Relaxed point defects in Ti2GeSi3 (C2221)

Each is one defect in a periodic cell, named by the atoms that it adds and removes. Nearby atoms may have rearranged, and its site needn't be the most stable one. Unless it was free, the lattice is the bulk crystal's, which may come from another functional.

One interstitial H atom (Ge6HSi18Ti12), relaxed in r2SCAN with the lattice free:
37
Lattice="0.0038 8.3644 -0.0032 7.2786 -12.5433 0.0027 -0.0012 -8.361 -8.5646" pbc="T T T"
Ti 6.046 -16.706 -8.55
Ti 3.637 -12.526 -8.554
Ti 1.192 -8.34 -8.561
Si 3.634 -6.969 -8.553
Si 6.102 -11.11 -8.527
Si 1.283 -2.788 -8.544
H 5.938 -15.143 -7.551
Ge 4.83 -13.189 -6.382
Ti 4.856 -10.401 -6.412
Ge 2.408 -9.052 -6.415
Si 4.779 -7.669 -6.399
Ti 2.436 -6.231 -6.416
Ge 0.018 -4.869 -6.41
Si 2.432 -3.427 -6.412
Ti 0.002 -2.043 -6.443
Si 0.005 0.77 -6.414
Ti 6.087 -12.511 -4.273
Ti 3.644 -8.345 -4.264
Si 6.028 -6.962 -4.32
Ti 1.228 -4.153 -4.268
Si 3.613 -2.774 -4.307
Si 1.186 -1.354 -4.255
Si 1.187 1.412 -4.306
Si 6.041 -9.707 -4.243
Si 3.604 -5.536 -4.236
Si 0.026 -0.712 -2.163
Si 4.853 -9.062 -2.133
Ge 7.278 -7.619 -2.128
Ti 4.858 -6.251 -2.136
Si 2.429 -4.879 -2.131
Ge 4.854 -3.438 -2.143
Ti 2.432 -2.074 -2.145
Ge 2.42 0.732 -2.142
Ti 0.004 2.111 -2.139
Si 6.098 -5.353 -0.07
Si 3.668 -1.358 -0.025
Si 1.253 2.83 -0.025
